Relaxed structures: Pa-3 CuS2(100) on Pm-3m SrTiO3(100)

1 cell of CuS2(100) on 2 of SrTiO3(100), with [001] along [011]; the film is strained by −4.2% and −4.2% in the plane and +6.3% along its normal. The learned potential PET-MAD placed the film on the substrate, for up to three pairs of terminations. DFT then relaxed up to 6 Å on each side of the interface, with the rest of the substrate held and the rest of the film rigid, and the same atoms of each slab alone.

The interface (8 Cu, 30 O, 16 S, 10 Sr and 10 Ti atoms), relaxed in r2SCAN+rVV10:
74
Lattice="3.902 3.902 0 -3.902 3.902 0 0 0 44.8" pbc="T T F"
O 1.948 1.948 7.213
O 1.948 5.85 7.213
Sr -3.898 3.904 7.422
Sr 0.004 3.904 7.422
Ti -1.95 1.952 9.114
Ti 1.952 1.952 9.114
O -0.001 1.949 9.159
O -1.952 3.9 9.159
O 1.95 3.9 9.159
O -0.001 5.851 9.159
O 1.95 1.949 11.125
O 1.95 5.851 11.125
Sr -3.9 3.903 11.167
Sr 0.002 3.903 11.167
Ti -1.951 1.951 13.06
O 0 1.951 13.06
Ti 1.951 1.951 13.06
O -1.951 3.902 13.06
O 1.951 3.902 13.06
O 0 5.853 13.06
Sr 0 0 15.011
O -1.951 1.951 15.011
O 1.951 1.951 15.011
Sr 0 3.902 15.011
Ti -1.951 1.951 16.962
O 0 1.951 16.962
Ti 1.951 1.951 16.962
O -1.951 3.902 16.962
O 1.951 3.902 16.962
O 0 5.853 16.962
Sr 0 0 18.913
O -1.951 1.951 18.913
O 1.951 1.951 18.913
Sr 0 3.902 18.913
O -1.815 3.914 20.822
Ti -1.983 5.802 20.846
Ti 1.899 5.821 20.847
O 0.012 5.989 20.822
O 0.016 1.849 20.892
O 1.849 3.918 20.892
O -1.999 2.032 22.809
O -1.872 5.805 22.809
Sr -0.037 3.848 22.894
Sr 3.847 3.866 22.894
O 0.033 1.935 24.656
O 1.934 3.936 24.655
Ti -2.016 5.758 24.674
Ti 1.855 5.789 24.674
O -1.898 3.931 24.817
O 0.028 5.908 24.817
S -1.308 1.778 27.249
S 1.775 2.599 27.25
Cu -0.178 3.657 27.951
Cu 3.653 3.729 27.952
S -2.161 4.806 28.393
S 0.899 5.647 28.391
S -0.238 2.841 30.322
S 2.836 3.668 30.323
Cu -2.186 5.604 30.886
Cu 1.698 5.623 30.887
S -3.325 3.668 31.505
S -0.238 4.484 31.503
S -1.378 1.716 33.34
S 1.708 2.526 33.334
Cu -0.241 3.641 33.965
Cu 3.632 3.663 33.963
S -2.208 4.777 34.501
S 0.872 5.6 34.507
S -0.235 2.839 36.476
S 2.833 3.672 36.472
Cu -2.137 5.556 36.803
Cu 1.648 5.673 36.803
S -3.287 3.709 37.606
S -0.198 4.524 37.608

The strained slab of Pa-3 CuS2(100) alone (8 Cu and 16 S atoms), relaxed in r2SCAN+rVV10:
24
Lattice="3.902 3.902 0 -3.902 3.902 0 0 0 24" pbc="T T F"
S -1.332 1.735 6.795
S 1.732 2.574 6.794
Cu -0.191 3.595 7.597
Cu 3.592 3.714 7.595
S -2.194 4.779 7.927
S 0.872 5.614 7.926
S -0.263 2.817 9.907
S 2.814 3.643 9.906
Cu -2.209 5.593 10.492
Cu 1.687 5.599 10.493
S -3.338 3.649 11.081
S -0.256 4.469 11.081
S -1.389 1.706 12.927
S 1.697 2.516 12.921
Cu -0.252 3.631 13.553
Cu 3.621 3.653 13.55
S -2.219 4.767 14.089
S 0.861 5.59 14.094
S -0.246 2.829 16.064
S 2.823 3.662 16.06
Cu -2.148 5.547 16.39
Cu 1.637 5.663 16.39
S -3.298 3.699 17.194
S -0.209 4.514 17.196

The interface (8 Cu, 30 O, 16 S, 10 Sr and 10 Ti atoms), relaxed in r2SCAN+rVV10:
74
Lattice="3.902 3.902 0 -3.902 3.902 0 0 0 44.8" pbc="T T F"
O 0.046 1.98 7.039
O -1.913 3.937 7.032
O 1.989 3.937 7.032
O 0.046 5.881 7.039
Ti 1.89 1.905 7.126
Ti 1.89 5.806 7.126
Sr -0.035 3.886 8.867
Sr 3.867 3.886 8.867
O -1.932 1.957 8.967
O -1.932 5.859 8.967
Ti 1.908 1.948 10.935
O 0.022 1.952 10.917
O -1.923 3.902 10.918
O 1.979 3.902 10.918
Ti 1.908 5.85 10.935
O 0.022 5.854 10.917
Sr 0 0 12.856
O -1.951 1.951 12.856
O 1.951 1.951 12.856
Sr 0 3.902 12.856
Ti -1.951 1.951 14.807
O 0 1.951 14.807
Ti 1.951 1.951 14.807
O -1.951 3.902 14.807
O 1.951 3.902 14.807
O 0 5.853 14.807
Sr 0 0 16.758
O -1.951 1.951 16.758
O 1.951 1.951 16.758
Sr 0 3.902 16.758
Ti -1.951 1.951 18.709
O 0 1.951 18.709
Ti 1.951 1.951 18.709
O -1.951 3.902 18.709
O 1.951 3.902 18.709
O 0 5.853 18.709
Sr -0.004 3.9 20.627
Sr 3.899 3.9 20.627
O -1.945 5.845 20.631
O 1.944 5.858 20.631
O -0.003 1.943 22.578
O -1.951 3.898 22.607
O 1.943 3.898 22.578
O -0.003 5.852 22.607
Ti 1.942 1.945 22.665
Ti 1.942 5.847 22.665
Sr -0.002 3.881 24.369
Sr 3.877 3.904 24.369
O 1.928 1.972 24.546
O 1.975 5.828 24.546
S -3.374 3.56 27.412
S -0.329 4.418 27.416
Cu -2.254 5.446 28.159
Cu 1.558 5.539 28.159
S -0.342 2.693 28.512
S 2.704 3.548 28.506
S -2.325 4.639 30.491
S 0.749 5.467 30.491
Cu -0.373 3.51 31.079
Cu -0.378 7.418 31.082
S -1.502 1.569 31.666
S 1.582 2.389 31.665
S -3.454 3.523 33.521
S -0.368 4.334 33.515
Cu -2.318 5.448 34.147
Cu 1.556 5.47 34.144
S -0.383 2.683 34.682
S 2.698 3.506 34.688
S -2.311 4.647 36.657
S 0.757 5.48 36.653
Cu -0.311 3.462 36.984
Cu 3.474 3.579 36.984
S -1.461 1.615 37.788
S 1.628 2.429 37.789
